Relaxed structures from a DFT study of an interstitial O2 molecule in amorphous In-Zn oxide (In:Zn = 5:1)

They can include metastable forms and reference structures, such as a clean host or a free molecule. Learned potentials proposed many of the starting structures, and made any amorphous part.

A periodic cell (In60O104Zn12, net moment 2 μB), relaxed in r2SCAN:
176
Lattice="13.3101 0 0 0 13.3101 0 0 0 13.3101" pbc="T T T"
O 12.526 5.55 0.038
O 4.339 7.214 0.04
O 11.074 9.237 0.122
O 12.102 12.623 0.096
In 2.626 8.721 0.236
In 12.789 10.467 0.361
O 6.673 0.355 0.48
In 5.639 2.262 0.526
In 9.842 2.513 0.521
O 2.915 12.642 0.483
In 7.983 5.163 0.752
Zn 11.183 6.933 0.771
O 8.056 8.797 0.83
O 0.278 1.896 0.9
O 3.521 2.274 0.912
In 5.832 8.539 0.857
O 9.687 11.943 0.896
In 13.29 3.939 1.093
In 3.536 5.546 1.168
O 7.727 3.14 1.301
O 1.208 9.985 1.382
In 2.022 0.946 1.456
O 4.076 9.559 1.577
In 9.609 10.073 1.745
O 9.52 6.126 1.824
In 8.079 13.027 1.834
O 11.236 3.477 1.928
O 6.668 6.252 1.952
In 11.404 12.824 2.048
O 9.89 1.045 2.106
O 2.553 7.301 2.136
In 3.012 11.303 2.055
O 11.871 10.796 2.347
O 5.489 1.947 2.693
O 12.045 6.771 2.654
O 7.829 11.143 2.65
O 1.269 12.465 2.7
O 0.995 4.683 2.752
In 8.116 7.619 2.778
O 4.21 4.874 2.98
O 6.131 8.67 2.998
In 0.808 6.765 3.165
In 7.522 2.741 3.343
In 10.743 5.068 3.255
O 9.773 8.749 3.273
O 2.028 1.865 3.448
In 0.378 10.445 3.443
O 4.546 11.902 3.446
In 3.912 8.473 3.531
In 3.873 2.955 3.56
O 7.59 0.687 3.712
O 12.167 0.444 3.758
In 10.912 2.138 3.768
In 5.997 5.651 3.851
O 2.442 10.041 3.854
In 6.375 10.576 3.989
In 5.457 0.32 4.073
O 9.313 3.539 4.132
O 0.03 8.551 4.34
In 11.335 8.003 4.418
In 0.845 0.155 4.475
In 0.864 3.491 4.463
O 12.13 3.792 4.55
O 6.34 3.794 4.652
O 7.626 6.809 4.684
O 4.732 6.957 4.893
O 1.756 6.468 5.017
O 9.714 11.772 5.01
O 10.718 6.059 5.125
O 4.785 9.671 5.249
O 13.138 11.574 5.242
O 4.617 1.727 5.395
O 2.768 3.705 5.391
In 3.36 11.179 5.418
O 6.399 12.307 5.418
O 10.145 1.161 5.503
O 2.51 13.024 5.611
In 8.33 13.298 5.629
Zn 6.225 8.03 5.769
O 7.273 9.729 5.848
In 11.398 12.695 5.775
O 0.574 1.846 5.893
In 3.477 5.609 6.02
O 10.088 8.483 6.071
Zn 9.293 3.004 6.157
In 2.689 1.681 6.346
Zn 11.837 4.848 6.293
In 8.98 6.592 6.328
In 1.461 8.06 6.292
In 9.207 10.347 6.417
In 5.956 2.899 6.585
O 7.745 1.8 6.663
O 1.94 10.091 6.69
Zn 13.219 10.44 6.95
O 5.142 4.729 7.095
O 8.298 4.69 7.091
O 10.92 3.345 7.236
O 12.911 8.316 7.189
In 6.233 11.04 7.177
Zn 12.425 1.949 7.398
O 3.043 7.113 7.361
O 7.176 7.331 7.424
O 11.283 10.764 7.479
O 4.326 11.818 7.519
O 8.169 12.015 7.474
O 11.959 0.095 7.637
O 13.218 5.087 7.607
O 10.615 6.515 8.07
In 10.936 8.67 8.06
O 2.701 4.149 8.18
O 3.119 1.371 8.268
In 6.512 5.57 8.457
O 9.027 9.508 8.483
In 2.53 10.955 8.521
Zn 7.751 1.38 8.614
O 5.81 1.761 8.608
In 9.752 4.603 8.656
In 12.981 6.769 8.778
In 4.584 0.053 8.994
O 0.427 10.882 8.956
O 0.162 2.164 9.072
Zn 12.944 3.949 9.222
O 2.162 4.405 9.232
In 7.308 8.43 9.245
O 6.551 10.394 9.245
In 11.956 12.038 9.218
In 3.464 7.538 9.34
O 3.79 9.588 9.386
O 1.359 7.821 9.475
O 8.63 2.872 9.604
In 8.537 11.377 9.556
O 8.287 5.671 9.812
O 5.615 7.192 9.773
O 8.52 0.179 9.896
In 1.85 1.366 9.897
O 11.994 8.443 9.948
O 2.765 12.522 9.924
O 11.095 3.78 10.026
O 5.771 4.467 10.127
Zn 5.027 2.702 10.207
O 13.082 5.468 10.53
In 10.195 1.868 10.601
In 0.601 9.313 10.619
O 10.587 10.957 10.558
O 11.523 0.237 10.745
O 5.525 12.592 10.705
O 3.291 2.494 10.896
O 3.148 6.212 10.939
In 4.928 10.527 10.896
O 8.529 8.618 11.021
In 7.59 3.946 11.12
In 10.598 8.855 11.415
Zn 8.586 6.717 11.454
In 7.197 0.216 11.727
O 1.278 0.619 11.738
In 5.083 5.948 11.657
O 6.393 2.241 11.753
In 11.3 4.869 11.801
O 0.244 10.95 11.796
O 8.228 11.57 11.753
In 1.228 6.111 11.852
O 3.092 10.198 12.009
In 2.124 12.033 11.955
O 10.407 6.804 12.148
In 10.225 12.368 12.168
O 7.101 5.845 12.317
O 5.958 9.455 12.3
O 9.27 1.01 12.389
In 12.765 1.058 12.421
O 11.502 2.686 12.409
O 0.968 8.081 12.424
Zn 7.809 9.833 12.444
O 9.244 4.152 12.535
Zn 3.112 3.281 12.588
O 4.792 4.346 13.148
O 1.895 4.706 13.293

A periodic cell (In60O104Zn12, net moment 2 μB), relaxed in HSE06:
176
Lattice="13.3101 0 0 0 13.3101 0 0 0 13.3101" pbc="T T T"
O 1.922 4.743 0.013
O 12.518 5.466 0.043
O 4.363 7.245 0.059
O 12.073 12.664 0.112
In 2.608 8.747 0.238
In 12.772 10.538 0.366
O 6.676 0.34 0.474
In 5.645 2.226 0.53
In 9.854 2.492 0.529
O 2.879 12.63 0.477
O 0.35 1.924 0.835
O 3.557 2.22 0.827
In 7.956 5.117 0.77
Zn 11.146 6.717 0.82
O 8.014 8.795 0.817
In 5.803 8.621 0.852
O 9.658 11.983 0.928
In 0.009 3.926 1.128
In 3.575 5.578 1.173
O 7.712 3.108 1.315
O 1.179 9.998 1.371
In 2.055 0.957 1.456
O 4.039 9.579 1.582
In 9.55 10.085 1.688
In 8.052 13.029 1.849
O 11.254 3.445 1.949
O 9.5 6.046 1.853
O 6.687 6.2 1.992
O 9.872 1.055 2.127
O 2.548 7.306 2.147
In 2.994 11.318 2.066
In 11.361 12.822 2.062
O 11.877 10.818 2.349
O 7.79 11.142 2.647
O 5.462 1.932 2.708
O 12.041 6.711 2.655
O 1.283 12.491 2.694
O 0.963 4.693 2.795
In 8.092 7.604 2.755
O 4.215 4.874 2.98
O 6.107 8.666 2.977
In 0.807 6.774 3.185
O 9.77 8.72 3.165
In 7.516 2.726 3.349
In 10.742 5.014 3.29
O 2.061 1.894 3.429
In 0.361 10.433 3.436
O 4.547 11.909 3.436
In 3.89 8.47 3.53
In 3.9 2.977 3.61
O 7.57 0.683 3.72
O 12.165 0.437 3.75
In 10.908 2.113 3.789
In 6.001 5.648 3.872
O 2.416 10.049 3.852
In 6.35 10.573 3.987
In 5.439 0.317 4.091
O 9.308 3.502 4.144
O 13.283 8.542 4.297
In 11.293 7.989 4.355
In 0.843 0.137 4.466
In 0.865 3.458 4.46
O 6.333 3.785 4.643
O 12.134 3.761 4.583
O 7.632 6.823 4.683
O 4.742 6.954 4.898
O 1.819 6.555 5.008
O 9.705 11.763 5.032
O 10.703 6.057 5.11
O 4.758 9.666 5.205
O 13.147 11.579 5.234
O 4.623 1.741 5.412
O 2.756 3.72 5.407
In 3.349 11.167 5.41
O 6.394 12.307 5.417
O 10.145 1.131 5.513
O 2.541 13.024 5.556
In 8.326 13.29 5.629
Zn 6.24 8.026 5.764
In 11.395 12.665 5.781
O 0.6 1.817 5.87
O 7.244 9.744 5.859
In 3.494 5.62 6.025
O 10.088 8.494 6.021
Zn 9.297 2.981 6.175
In 2.696 1.658 6.335
Zn 11.813 4.867 6.314
In 8.976 6.585 6.334
In 1.494 8.063 6.339
In 9.193 10.333 6.418
In 5.971 2.91 6.591
O 7.736 1.788 6.67
O 1.955 10.09 6.706
Zn 13.232 10.445 6.96
O 5.159 4.731 7.101
O 8.278 4.678 7.108
O 12.945 8.305 7.214
In 6.246 11.066 7.188
O 10.92 3.347 7.251
Zn 12.436 1.927 7.4
O 3.033 7.072 7.407
O 7.179 7.321 7.431
O 11.3 10.744 7.464
O 4.338 11.813 7.523
O 8.176 12.01 7.467
O 11.976 0.072 7.625
O 13.182 5.15 7.636
O 10.514 6.522 8.008
In 10.945 8.643 8.011
O 3.09 1.313 8.25
O 2.708 4.112 8.194
In 6.525 5.569 8.474
O 9.048 9.499 8.465
In 2.543 10.945 8.537
Zn 7.731 1.39 8.633
O 5.787 1.76 8.612
In 9.739 4.598 8.657
In 13.06 6.808 8.822
In 4.58 0.048 8.994
O 0.196 2.216 9.036
O 0.44 10.894 8.969
Zn 12.918 3.978 9.218
O 2.198 4.52 9.187
In 7.324 8.439 9.224
O 6.58 10.396 9.237
In 11.957 12.033 9.209
In 3.502 7.556 9.362
O 3.829 9.595 9.375
O 1.402 7.882 9.496
In 8.549 11.383 9.546
O 8.649 2.855 9.631
O 8.303 5.64 9.841
O 5.645 7.196 9.778
O 8.482 0.166 9.901
In 1.851 1.392 9.883
O 11.994 8.436 9.929
O 2.798 12.497 9.931
O 11.085 3.806 10.036
O 5.793 4.475 10.143
Zn 5.031 2.712 10.225
O 10.573 10.985 10.503
In 10.196 1.863 10.632
O 13.115 5.49 10.55
In 0.598 9.328 10.649
O 11.513 0.236 10.738
O 5.531 12.594 10.697
O 3.268 2.539 10.867
In 4.918 10.555 10.892
O 3.184 6.247 10.958
O 8.541 8.585 10.997
In 7.601 3.934 11.132
In 10.597 8.87 11.378
Zn 8.616 6.696 11.477
In 7.207 0.202 11.727
O 1.237 0.588 11.662
In 5.11 5.956 11.675
O 6.403 2.237 11.765
In 11.306 4.856 11.8
O 0.255 10.959 11.809
O 8.248 11.559 11.752
In 1.276 6.108 11.861
In 2.125 12.038 11.943
O 3.077 10.197 11.99
O 10.444 6.823 12.196
In 10.227 12.338 12.178
O 7.122 5.828 12.334
O 5.941 9.514 12.303
O 9.275 0.991 12.396
In 12.767 1.054 12.413
O 11.485 2.658 12.397
O 0.983 8.063 12.424
Zn 7.804 9.808 12.396
Zn 3.129 3.309 12.581
O 9.249 4.138 12.56
O 4.796 4.374 13.154
O 10.966 9.55 13.287

A periodic cell (In60O104Zn12, charge -1, net moment 1 μB), relaxed in r2SCAN:
176
Lattice="13.3101 0 0 0 13.3101 0 0 0 13.3101" pbc="T T T"
O 4.327 7.236 0.034
O 12.45 5.484 0.096
O 10.956 9.451 0.07
O 12.1 12.711 0.152
In 2.517 8.686 0.325
In 12.729 10.533 0.43
O 2.854 12.602 0.449
O 6.668 0.36 0.511
In 9.882 2.502 0.536
In 5.649 2.256 0.568
O 0.42 1.935 0.708
In 7.937 5.129 0.809
Zn 11.141 6.826 0.797
In 5.761 8.633 0.831
O 7.955 8.806 0.796
O 3.55 2.225 0.859
O 9.667 12.004 0.943
In 0.012 3.92 1.08
In 3.554 5.568 1.176
O 7.691 3.109 1.339
O 1.144 10.004 1.441
In 2.052 0.945 1.471
O 4 9.576 1.578
In 9.513 10.092 1.687
O 9.487 6.1 1.855
In 8.047 13.057 1.894
O 11.268 3.437 1.968
O 6.638 6.208 2.018
In 2.992 11.324 2.09
In 11.359 12.851 2.1
O 9.853 1.076 2.165
O 2.539 7.305 2.176
O 11.849 10.833 2.416
O 12.02 6.79 2.653
O 7.797 11.148 2.653
O 1.283 12.504 2.713
O 5.427 1.923 2.764
O 0.955 4.684 2.759
In 8.044 7.619 2.775
O 4.2 4.863 2.968
O 6.07 8.686 2.979
In 0.779 6.75 3.173
O 9.713 8.754 3.203
In 10.734 5.05 3.265
O 1.97 1.927 3.4
In 7.49 2.739 3.382
O 4.577 11.897 3.428
In 0.363 10.489 3.491
In 3.847 2.973 3.633
In 3.898 8.48 3.563
O 12.186 0.482 3.779
O 7.547 0.694 3.771
In 10.903 2.148 3.823
In 5.921 5.676 3.921
O 2.426 10.052 3.9
In 6.362 10.586 4.008
In 5.373 0.333 4.19
O 9.292 3.536 4.163
In 11.28 8.036 4.351
O 13.305 8.575 4.357
In 0.887 0.219 4.495
In 0.843 3.52 4.5
O 12.11 3.824 4.604
O 6.327 3.819 4.676
O 7.56 6.864 4.712
O 4.635 6.955 4.954
O 9.727 11.799 5.037
O 10.651 6.1 5.087
O 1.653 6.424 5.051
O 4.777 9.675 5.26
O 13.196 11.647 5.283
O 2.753 3.712 5.358
O 2.696 13.15 5.421
O 4.624 1.79 5.519
In 3.37 11.216 5.451
O 6.388 12.307 5.453
O 10.15 1.17 5.559
In 8.324 0.003 5.667
Zn 6.145 8.055 5.816
In 11.418 12.7 5.822
O 0.592 1.86 5.942
O 7.277 9.738 5.855
O 10.122 8.539 6.038
Zn 9.266 3.013 6.191
In 3.349 5.582 6.185
In 1.429 8.131 6.182
Zn 11.753 4.947 6.308
In 8.928 6.642 6.332
In 9.213 10.364 6.437
In 2.714 1.716 6.51
In 5.982 2.991 6.626
O 7.724 1.812 6.709
O 1.928 10.147 6.687
Zn 13.26 10.495 7.031
O 8.21 4.697 7.111
O 5.134 4.799 7.135
O 10.89 3.396 7.245
In 6.249 11.034 7.207
O 12.986 8.355 7.283
Zn 12.384 1.965 7.398
O 2.962 7.246 7.356
O 7.134 7.37 7.444
O 11.342 10.776 7.503
O 4.341 11.789 7.51
O 8.183 12.029 7.487
O 13.114 5.216 7.624
O 11.977 0.103 7.679
O 10.434 6.547 7.965
In 10.965 8.655 8.048
O 2.415 4.589 8.1
O 2.626 3.292 8.192
O 2.747 0.685 8.305
In 6.523 5.594 8.497
O 9.06 9.52 8.487
In 2.6 10.892 8.541
O 5.69 1.777 8.602
Zn 7.67 1.398 8.661
In 9.695 4.639 8.656
In 13.136 6.859 8.849
O 0.523 10.899 9.049
In 4.567 0.018 9.069
O 13.278 2.245 9.142
Zn 12.845 4.048 9.166
In 3.522 7.462 9.332
In 7.327 8.454 9.26
O 3.892 9.479 9.309
O 6.582 10.412 9.258
In 12.023 12.036 9.272
O 8.591 2.891 9.612
In 8.55 11.42 9.572
In 1.805 1.732 9.812
O 5.664 7.185 9.832
O 1.449 7.742 9.762
O 8.58 0.231 9.883
O 8.3 5.709 9.872
O 12.035 8.448 9.945
O 11.02 3.839 10.041
O 5.821 4.466 10.16
O 3.22 12.043 10.192
Zn 5.068 2.718 10.265
O 13.098 5.463 10.549
O 10.587 10.98 10.539
In 10.184 1.865 10.579
O 5.74 12.641 10.644
O 11.502 0.228 10.759
In 0.761 9.332 10.816
In 4.815 10.611 10.837
O 3.334 2.474 10.945
O 3.227 6.046 10.868
O 8.523 8.643 11.043
In 7.63 3.97 11.165
O 1.203 0.501 11.388
In 10.622 8.902 11.388
Zn 8.604 6.755 11.522
In 5.123 5.939 11.684
In 7.258 0.255 11.767
O 6.426 2.273 11.797
In 11.304 4.875 11.811
In 1.329 6.127 11.757
O 0.111 10.987 11.84
O 8.276 11.6 11.775
O 2.784 9.989 11.928
In 2.047 11.996 11.95
O 10.436 6.856 12.185
In 10.257 12.363 12.204
In 12.815 1.055 12.325
O 5.848 9.666 12.329
O 9.281 1.024 12.404
O 11.509 2.668 12.389
O 7.124 5.872 12.371
Zn 7.737 9.873 12.395
Zn 3.128 3.32 12.614
O 9.253 4.164 12.605
O 0.856 7.973 12.571
O 4.817 4.357 13.183
O 1.911 4.752 13.288

A periodic cell (In60O104Zn12, charge -1, net moment 1 μB), relaxed in HSE06:
176
Lattice="13.3101 0 0 0 13.3101 0 0 0 13.3101" pbc="T T T"
O 1.931 4.771 0.004
O 12.442 5.429 0.102
O 4.351 7.254 0.053
O 12.08 12.729 0.152
In 2.508 8.698 0.344
In 12.718 10.572 0.429
O 6.681 0.357 0.507
In 9.894 2.488 0.536
O 2.824 12.594 0.453
In 5.66 2.236 0.571
O 0.456 1.954 0.672
O 3.58 2.179 0.814
In 7.933 5.106 0.815
Zn 11.122 6.718 0.829
In 5.743 8.688 0.83
O 7.929 8.819 0.789
O 9.651 12.02 0.961
In 0.026 3.911 1.106
In 3.583 5.589 1.176
O 7.669 3.103 1.352
O 1.119 10.005 1.435
In 2.064 0.952 1.464
O 3.978 9.591 1.587
In 9.47 10.102 1.658
O 9.482 6.05 1.875
In 8.039 13.059 1.899
O 11.276 3.418 1.982
O 6.665 6.178 2.045
In 2.98 11.335 2.1
In 11.342 12.851 2.1
O 9.849 1.079 2.166
O 2.537 7.307 2.189
O 11.861 10.853 2.407
O 12.025 6.746 2.669
O 7.777 11.156 2.66
O 1.295 12.519 2.711
O 5.413 1.92 2.777
O 0.932 4.685 2.786
In 8.033 7.613 2.764
O 4.214 4.854 2.955
O 6.061 8.691 2.965
O 9.723 8.727 3.127
In 0.783 6.749 3.196
In 10.739 5.017 3.289
O 1.993 1.931 3.386
In 7.489 2.735 3.385
O 4.571 11.913 3.425
In 0.351 10.473 3.486
In 3.855 2.984 3.649
In 3.888 8.482 3.563
O 12.186 0.48 3.763
O 7.543 0.698 3.769
In 10.903 2.129 3.831
In 5.927 5.668 3.926
O 2.411 10.06 3.891
In 6.341 10.593 4.005
In 5.373 0.336 4.189
O 9.296 3.509 4.166
In 11.258 8.02 4.324
O 13.272 8.567 4.339
In 0.882 0.201 4.489
In 0.846 3.486 4.492
O 12.118 3.799 4.62
O 6.333 3.814 4.673
O 7.565 6.872 4.707
O 4.647 6.951 4.942
O 10.644 6.093 5.084
O 1.694 6.475 5.053
O 9.718 11.793 5.06
O 4.757 9.68 5.224
O 2.748 3.727 5.349
O 13.188 11.645 5.27
In 3.355 11.206 5.445
O 6.387 12.316 5.445
O 2.677 13.13 5.432
O 4.615 1.786 5.521
O 10.153 1.147 5.558
In 8.323 0.002 5.663
Zn 6.155 8.053 5.804
In 11.411 12.674 5.832
O 0.612 1.84 5.924
O 7.248 9.755 5.862
O 10.111 8.542 6.008
Zn 9.27 3.001 6.199
In 3.368 5.586 6.184
In 1.439 8.122 6.229
Zn 11.75 4.946 6.322
In 8.921 6.632 6.329
In 9.194 10.354 6.435
In 2.711 1.697 6.501
In 5.978 2.981 6.621
O 7.716 1.809 6.708
O 1.94 10.136 6.695
Zn 13.264 10.492 7.038
O 8.215 4.697 7.126
O 5.157 4.79 7.134
In 6.257 11.064 7.209
O 10.889 3.394 7.256
O 12.991 8.358 7.291
Zn 12.39 1.949 7.409
O 2.99 7.237 7.369
O 7.136 7.362 7.446
O 11.341 10.768 7.494
O 4.347 11.782 7.52
O 8.18 12.031 7.481
O 11.983 0.085 7.672
O 13.082 5.268 7.657
O 10.386 6.56 7.952
In 10.959 8.648 8.019
O 2.45 4.574 8.083
O 2.617 3.294 8.159
O 2.765 0.705 8.308
In 6.534 5.591 8.504
O 9.061 9.522 8.469
In 2.601 10.888 8.546
O 5.683 1.769 8.61
Zn 7.667 1.41 8.671
In 9.699 4.641 8.66
In 13.139 6.889 8.887
O 0.53 10.919 9.045
In 4.566 0.014 9.066
O 13.306 2.276 9.125
Zn 12.847 4.072 9.177
In 7.329 8.465 9.237
O 6.595 10.417 9.248
In 3.537 7.478 9.337
O 3.89 9.492 9.332
In 12.02 12.029 9.265
O 8.615 2.879 9.634
In 8.556 11.427 9.563
O 1.459 7.79 9.738
In 1.808 1.73 9.808
O 5.681 7.189 9.825
O 8.552 0.22 9.89
O 8.309 5.68 9.884
O 12.006 8.444 9.928
O 11.021 3.858 10.051
O 5.836 4.473 10.168
O 3.213 12.043 10.189
Zn 5.064 2.728 10.272
O 10.574 10.998 10.506
In 10.186 1.862 10.608
O 13.123 5.479 10.573
O 5.72 12.647 10.651
O 11.496 0.227 10.755
In 4.814 10.632 10.835
O 3.308 2.524 10.922
O 3.247 6.095 10.882
In 0.811 9.336 10.855
O 8.527 8.625 11.02
In 7.635 3.959 11.169
O 1.192 0.502 11.376
In 10.617 8.909 11.368
Zn 8.618 6.741 11.52
In 5.139 5.942 11.69
In 7.259 0.245 11.763
O 6.432 2.269 11.803
In 11.307 4.87 11.812
In 1.362 6.109 11.77
O 0.128 10.982 11.847
O 8.281 11.594 11.768
O 2.77 9.999 11.941
In 2.048 12.01 11.945
O 10.449 6.862 12.211
In 10.251 12.343 12.206
In 12.812 1.048 12.322
O 5.83 9.709 12.336
O 9.283 1.01 12.409
O 11.499 2.645 12.379
O 7.138 5.852 12.378
Zn 7.723 9.857 12.356
Zn 3.139 3.327 12.623
O 9.254 4.145 12.62
O 0.896 7.949 12.565
O 4.814 4.375 13.181
O 10.904 9.619 13.293

A periodic cell (In60O104Zn12, charge -2), relaxed in r2SCAN:
176
Lattice="13.3101 0 0 0 13.3101 0 0 0 13.3101" pbc="T T T"
O 4.398 7.221 0.034
O 10.961 9.528 0.019
O 12.501 5.479 0.106
O 12.127 12.716 0.101
O 1.995 4.822 0.223
In 2.559 8.629 0.288
In 12.745 10.579 0.409
O 2.841 12.576 0.436
O 6.641 0.339 0.525
In 5.632 2.236 0.523
In 9.8 2.51 0.576
O 3.527 2.167 0.722
In 7.951 5.15 0.792
Zn 11.155 6.777 0.784
In 5.794 8.66 0.816
O 7.987 8.811 0.789
O 9.69 12.021 0.942
O 0.264 1.786 0.989
In 0.111 3.866 1.009
In 3.675 5.552 1.199
O 7.681 3.128 1.343
O 1.147 9.948 1.392
In 2.07 0.931 1.481
O 4.019 9.566 1.547
In 9.551 10.112 1.679
O 9.489 6.114 1.861
In 8.062 13.053 1.877
O 11.233 3.447 1.977
O 6.643 6.187 2.026
In 11.403 12.899 2.046
In 2.983 11.291 2.062
O 9.836 1.071 2.181
O 2.589 7.305 2.164
O 11.865 10.857 2.388
O 12.025 6.802 2.631
O 7.793 11.148 2.646
O 5.404 1.959 2.725
O 1.269 12.476 2.677
O 0.881 4.66 2.799
In 8.069 7.633 2.754
O 6.094 8.686 2.967
O 4.204 4.891 3.059
In 0.797 6.741 3.112
O 9.734 8.774 3.194
In 10.772 5.057 3.264
O 2.076 1.912 3.431
In 7.473 2.756 3.384
O 4.562 11.897 3.41
In 3.895 8.465 3.544
In 0.36 10.451 3.463
O 7.529 0.709 3.745
In 3.896 3 3.739
O 12.149 0.465 3.78
In 10.891 2.161 3.811
In 6.002 5.673 3.943
O 2.428 10.062 3.86
In 6.362 10.593 4.013
In 5.385 0.331 4.118
O 9.261 3.562 4.165
O 0.011 8.542 4.317
In 0.835 0.159 4.447
In 11.294 8.047 4.353
In 0.823 3.465 4.476
O 12.094 3.814 4.633
O 6.263 3.785 4.708
O 7.612 6.881 4.705
O 1.812 6.513 4.939
O 4.726 6.965 4.966
O 9.7 11.815 5.027
O 10.686 6.115 5.086
O 4.763 9.65 5.208
O 13.163 11.609 5.259
O 6.371 12.335 5.438
O 4.583 1.746 5.485
O 2.692 3.698 5.514
In 3.375 11.189 5.45
O 2.59 13.068 5.455
In 8.32 0.029 5.645
O 10.146 1.191 5.55
O 0.551 1.804 5.842
Zn 6.189 8.096 5.82
In 11.398 12.697 5.839
O 7.229 9.799 5.909
O 10.097 8.563 6.019
In 3.444 5.602 6.057
Zn 9.267 3.053 6.179
In 1.44 8.083 6.2
Zn 11.816 4.99 6.33
In 8.966 6.65 6.339
In 2.629 1.627 6.424
In 9.188 10.392 6.439
O 7.742 1.836 6.68
In 5.932 2.908 6.671
O 1.971 10.069 6.661
Zn 13.272 10.513 7.009
O 8.225 4.728 7.132
O 10.891 3.453 7.223
O 5.064 4.722 7.198
O 12.936 8.398 7.167
In 6.219 11.155 7.264
Zn 12.364 2.027 7.357
O 2.905 7.039 7.395
O 7.148 7.372 7.437
O 11.31 10.833 7.467
O 4.286 11.865 7.521
O 8.177 12.083 7.49
O 13.221 5.306 7.59
O 11.942 0.176 7.672
O 10.459 6.573 7.959
In 10.967 8.698 8.024
O 2.88 1.118 8.33
In 6.555 5.58 8.465
O 9.066 9.535 8.475
In 2.614 10.804 8.535
Zn 7.743 1.39 8.636
O 5.79 1.765 8.585
In 9.756 4.654 8.674
O 0.298 2.47 8.758
In 13.201 6.973 8.799
O 0.534 11.039 8.912
Zn 12.969 4.144 9.226
O 4.053 9.493 9.224
In 4.472 0.175 9.259
In 3.55 7.503 9.312
In 7.333 8.471 9.25
O 6.635 10.446 9.273
In 12.054 12.103 9.257
O 1.523 8.118 9.394
O 8.636 2.914 9.609
In 8.597 11.437 9.568
O 5.686 7.174 9.806
O 8.612 0.241 9.892
O 8.338 5.719 9.869
O 12.067 8.53 9.904
In 1.804 1.832 9.958
O 11.117 3.812 10.027
O 5.847 4.487 10.151
O 3.195 12.025 10.152
Zn 5.227 2.717 10.282
O 13.059 5.692 10.475
O 10.615 11.021 10.507
In 10.168 1.865 10.632
O 5.742 12.636 10.676
O 11.549 0.291 10.752
O 3.189 6.122 10.844
In 4.859 10.634 10.814
O 3.681 1.901 10.906
In 0.812 9.265 10.872
O 8.56 8.635 11.021
O 1.585 3.623 11.215
In 7.676 4.013 11.161
O 1.155 0.454 11.361
In 10.659 8.909 11.363
Zn 8.657 6.752 11.529
In 5.117 5.963 11.65
In 7.275 0.232 11.784
O 6.547 2.294 11.82
In 11.403 4.813 11.813
In 1.317 5.863 11.841
O 0.14 10.944 11.802
O 8.312 11.589 11.773
O 0.28 3.303 11.874
O 2.825 9.974 11.9
In 2.053 11.991 11.923
O 10.489 6.855 12.18
In 10.298 12.379 12.19
O 5.884 9.658 12.3
O 9.237 0.976 12.443
In 12.858 1.19 12.363
O 11.328 2.61 12.446
O 7.123 5.916 12.363
Zn 7.777 9.861 12.373
Zn 3.134 3.228 12.47
O 0.979 7.844 12.471
O 9.253 4.214 12.612
O 4.797 4.315 13.091
